Relaxed surfaces of Nb5InC2 (Immm)

Miller indices refer to the conventional cell with roughly a = 3.3 Å, b = 6.0 Å, c = 12.1 Å. A slab's termination, or an adsorbate's site, needn't be the most stable one. Unless it was free, the lattice is the bulk crystal's, which may come from another functional.

A (011) slab (6 C, 3 In and 15 Nb atoms), relaxed in r2SCAN with the first 11 atoms held:
24
Lattice="3.3286 0 0 1.6643 6.7904 0 0 0 30.3406" pbc="T T F"
Nb 1.664 1.562 12.211
In 3.329 3.951 12.76
Nb 1.664 6.341 13.309
C 1.664 0.629 14.39
Nb 1.664 2.923 14.986
Nb 3.329 5.269 15.445
Nb 3.329 0.823 15.904
C 3.329 3.117 16.5
Nb 1.664 4.196 17.581
In 3.329 6.586 18.13
Nb 3.329 2.185 18.679
In 3.328 1.715 7.247
Nb 1.664 4.058 8.128
C 3.329 4.914 9.255
Nb 1.664 0.402 9.401
Nb 3.328 2.742 10.098
Nb 1.664 5.165 10.647
C 3.329 0.589 10.988
C 1.664 3.178 19.86
Nb 1.664 5.412 20.314
Nb 1.664 1.047 20.823
Nb 3.328 3.351 21.355
C 3.329 5.67 21.734
Nb 1.664 6.724 22.655

A (011) slab (12 C, 6 In and 30 Nb atoms), relaxed in r2SCAN with the first 22 atoms held:
48
Lattice="3.3286 0 0 0 13.5808 0 0 0 30.8898" pbc="T T F"
Nb 1.664 1.562 12.211
Nb 0 8.352 12.211
In 0 3.951 12.76
In 1.664 10.742 12.76
Nb 1.664 6.341 13.309
Nb 0 13.131 13.309
C 1.664 0.629 14.39
C 0 7.42 14.39
Nb 1.664 2.923 14.986
Nb 0 9.714 14.986
Nb 0 5.269 15.445
Nb 1.664 12.059 15.445
Nb 0 0.823 15.904
Nb 1.664 7.614 15.904
C 0 3.117 16.5
C 1.664 9.908 16.5
Nb 1.664 4.196 17.581
Nb 0 10.987 17.581
In 0 6.586 18.13
In 1.664 13.376 18.13
Nb 0 2.185 18.679
Nb 1.664 8.975 18.679
In 1.664 8.214 7.247
Nb 1.664 4.694 8.035
Nb 0 10.524 8.152
C 1.664 11.61 9.165
C 0 4.886 9.251
Nb 1.664 0.43 9.544
Nb 0 7.114 9.475
Nb 0 2.705 9.969
Nb 1.664 9.466 10.101
Nb 0 11.911 10.561
Nb 1.664 5.075 10.664
C 0 0.597 11.035
C 1.664 7.314 11.052
C 0 10.014 19.838
C 1.664 3.149 19.854
Nb 0 12.252 20.226
Nb 1.664 5.417 20.329
Nb 0 7.862 20.789
Nb 1.664 1.042 20.921
Nb 0 3.317 21.345
Nb 1.664 10.213 21.415
C 1.664 12.442 21.639
C 0 5.717 21.724
Nb 1.664 6.803 22.738
Nb 0 12.634 22.854
In 0 9.113 23.643

A (013) slab (16 C, 8 In and 40 Nb atoms), relaxed in r2SCAN with the first 26 atoms held:
64
Lattice="3.3286 0 0 0 21.6943 0 0 0 28.2265" pbc="T T F"
Nb 1.664 9.769 11.727
Nb 0 20.616 11.727
C 1.664 0.394 12.131
C 0 11.241 12.131
In 0 7.421 12.432
In 1.664 18.268 12.432
C 0 3.601 12.734
C 1.664 14.448 12.734
Nb 1.664 5.073 13.138
Nb 0 15.92 13.138
Nb 0 1.312 13.351
Nb 1.664 12.16 13.351
Nb 0 9.894 14.113
Nb 1.664 20.742 14.113
Nb 1.664 7.629 14.875
Nb 0 18.476 14.875
Nb 0 3.869 15.088
Nb 1.664 14.716 15.088
C 1.664 5.341 15.493
C 0 16.188 15.493
In 1.664 1.521 15.794
In 0 12.368 15.794
C 0 8.548 16.095
C 1.664 19.395 16.095
Nb 1.664 10.02 16.5
Nb 0 20.867 16.5
Nb 0 21.398 7.494
Nb 1.664 19.373 8.075
Nb 0 8.425 8.289
Nb 0 15.742 8.548
Nb 1.664 4.918 8.566
In 0 2.472 8.847
C 0 6.364 8.869
In 1.664 13.29 8.892
C 1.664 17.162 8.922
C 1.664 9.549 9.193
C 0 20.259 9.365
Nb 1.664 0.086 9.75
Nb 0 10.919 9.813
Nb 0 18.099 10.011
Nb 1.664 7.242 10.062
Nb 0 4.927 10.757
Nb 1.664 15.769 10.779
Nb 1.664 2.622 11.478
Nb 0 13.49 11.501
Nb 0 6.32 16.748
Nb 1.664 17.146 16.725
Nb 0 14.866 17.447
Nb 1.664 4.015 17.469
Nb 0 1.7 18.165
Nb 1.664 12.537 18.216
Nb 1.664 19.717 18.414
Nb 0 8.856 18.476
C 1.664 10.377 18.862
C 0 21.087 19.033
C 0 13.474 19.305
In 0 17.346 19.334
C 1.664 2.578 19.357
In 1.664 6.469 19.38
Nb 0 4.024 19.66
Nb 1.664 14.894 19.678
Nb 1.664 0.517 19.938
Nb 0 11.263 20.152
Nb 1.664 9.238 20.733

A (001) slab (6 C, 3 In and 15 Nb atoms), relaxed in r2SCAN:
24
Lattice="3.3286 0 0 0 5.9813 0 0 0 31.765" pbc="T T F"
C 0 0 7.49
Nb 1.664 1.348 7.905
Nb 1.664 4.634 7.905
In 0 2.991 9.726
Nb 0 0 9.826
Nb 1.664 1.46 11.686
Nb 1.664 4.522 11.686
C 0 0 12.207
C 1.664 2.991 13.479
Nb 0 1.549 13.986
Nb 0 4.433 13.986
In 1.664 0 15.883
Nb 1.664 2.991 15.883
Nb 0 1.549 17.779
Nb 0 4.433 17.779
C 1.664 2.991 18.287
C 0 0 19.558
Nb 1.664 1.46 20.079
Nb 1.664 4.522 20.079
Nb 0 0 21.939
In 0 2.991 22.039
Nb 1.664 1.348 23.86
Nb 1.664 4.634 23.86
C 0 0 24.275

A (010) slab (8 C, 4 In and 20 Nb atoms), relaxed in r2SCAN with the first 12 atoms held:
32
Lattice="3.3286 0 0 0 12.1927 0 0 0 26.6424" pbc="T T F"
Nb 0 0 11.826
C 0 2.396 11.826
In 1.664 6.096 11.826
C 0 9.797 11.826
Nb 1.664 1.903 13.271
Nb 1.664 10.289 13.271
Nb 0 4.193 13.371
Nb 0 8 13.371
In 0 0 14.816
C 1.664 3.7 14.816
Nb 1.664 6.096 14.816
C 1.664 8.493 14.816
Nb 0 3.445 7.894
Nb 0 8.748 7.894
In 0 0 8.647
Nb 1.664 6.096 8.71
C 1.664 3.793 9.079
C 1.664 8.4 9.079
Nb 1.664 1.862 10.306
Nb 1.664 10.331 10.306
Nb 0 4.228 10.419
Nb 0 7.965 10.419
Nb 1.664 1.869 16.223
Nb 1.664 10.324 16.223
Nb 0 4.234 16.337
Nb 0 7.958 16.337
C 0 2.304 17.563
C 0 9.889 17.563
Nb 0 0 17.932
In 1.664 6.096 17.996
Nb 1.664 2.651 18.749
Nb 1.664 9.541 18.749

A (012) slab (10 C, 5 In and 25 Nb atoms), relaxed in r2SCAN with the first 16 atoms held:
40
Lattice="3.3286 0 0 0 17.0811 0 0 0 25.9135" pbc="T T F"
C 1.664 8.925 11.433
Nb 1.664 6.56 11.588
Nb 0 15.17 11.66
Nb 0 4.189 11.889
In 1.664 12.729 11.889
Nb 0 10.288 12.119
Nb 1.664 1.818 12.191
C 1.664 16.534 12.346
C 0 2.478 13.567
Nb 0 0.114 13.723
Nb 1.664 8.724 13.794
In 0 6.283 14.024
Nb 1.664 14.824 14.024
Nb 1.664 3.842 14.254
Nb 0 12.453 14.326
C 0 10.088 14.481
Nb 0 11.003 7.663
Nb 0 16.792 7.669
Nb 1.664 14.698 7.913
C 1.664 12.284 8.202
C 0 15.339 9.323
In 0 2.164 9.534
Nb 0 13.019 9.468
Nb 1.664 4.629 9.659
Nb 1.664 10.588 9.781
Nb 0 8.265 10.042
Nb 1.664 16.746 9.988
C 0 5.924 10.31
C 1.664 13.11 15.575
Nb 0 2.246 15.866
Nb 1.664 10.83 15.947
Nb 0 8.4 16.131
Nb 1.664 6.011 16.38
Nb 0 14.23 16.373
In 1.664 16.796 16.35
C 1.664 3.523 16.697
C 0 6.644 17.735
Nb 0 4.462 17.794
Nb 1.664 8.023 18.303
In 0 10.468 18.429

A (103) slab (10 C, 5 In and 25 Nb atoms), relaxed in r2SCAN:
40
Lattice="5.9813 0 0 -2.9906 7.88 0 0 0 27.1944" pbc="T T F"
C 0 1.967 7.88
In 0 5.83 8.01
Nb 1.423 0.448 8.436
Nb 4.558 0.448 8.436
Nb 2.991 5.826 8.446
Nb 1.505 3.332 8.61
Nb 4.476 3.332 8.61
C 2.991 1.84 9.435
C 2.991 7.63 9.961
Nb -1.544 6.179 10.905
Nb 1.544 6.179 10.905
Nb 2.991 3.657 11.018
Nb 1.564 1.135 11.116
Nb 4.417 1.135 11.116
In 0 3.68 11.053
C 0 7.573 12.084
C 2.991 5.526 12.512
Nb 1.554 4.087 13.524
Nb 4.428 4.087 13.524
In 0 1.553 13.597
Nb 2.991 1.553 13.597
Nb -1.437 6.899 13.67
Nb 1.437 6.899 13.67
C 0 5.46 14.682
C 2.991 3.413 15.11
Nb 1.564 1.971 16.079
Nb 4.417 1.971 16.079
In 2.991 7.306 16.141
Nb 0 7.329 16.177
Nb -1.447 4.806 16.289
Nb 1.447 4.806 16.289
C 0 3.356 17.233
C 2.991 1.266 17.76
Nb -1.485 7.654 18.584
Nb 1.485 7.654 18.584
Nb 0 5.16 18.748
Nb 1.423 2.657 18.758
Nb 4.558 2.657 18.758
In 2.991 5.156 19.184
C 0 1.138 19.314

A (015) slab (10 C, 5 In and 25 Nb atoms), relaxed in r2SCAN with the first 11 atoms held:
40
Lattice="3.3286 0 0 1.6643 16.1481 0 0 0 25.9826" pbc="T T F"
Nb 3.329 13.602 11.818
In 1.664 8.776 11.906
Nb 3.329 3.95 11.994
Nb 1.664 0.316 12.985
C 1.664 5.102 12.996
Nb 1.664 11.545 13.035
C 3.329 1.84 13.074
Nb 3.329 6.626 13.085
Nb 1.664 2.992 14.076
In 1.664 14.314 14.164
Nb 3.329 9.488 14.252
In 3.329 13.769 7.315
Nb 1.664 8.905 7.614
C 3.329 10.178 8.292
Nb 3.329 5.575 8.623
C 1.664 7.028 8.633
Nb 1.664 11.647 8.624
Nb 1.664 0.368 8.723
In 1.664 3.257 9.433
Nb 3.329 8.14 9.614
Nb 1.664 14.545 9.714
Nb 3.329 10.941 10.727
Nb 3.329 1.117 10.81
Nb 1.664 6.002 10.77
C 1.664 12.449 10.793
C 3.329 15.694 10.794
Nb 1.664 5.629 15.243
C 3.329 7.086 15.217
C 1.664 10.665 15.224
Nb 3.329 0.971 15.288
Nb 3.329 12.206 15.453
Nb 1.664 8.272 16.096
Nb 3.329 15.108 16.348
In 3.329 3.652 16.756
Nb 3.329 6.642 17.378
Nb 1.664 10.774 17.357
C 1.664 16.085 17.436
Nb 1.664 1.332 17.584
C 3.329 12.044 17.832
Nb 1.664 13.496 17.824
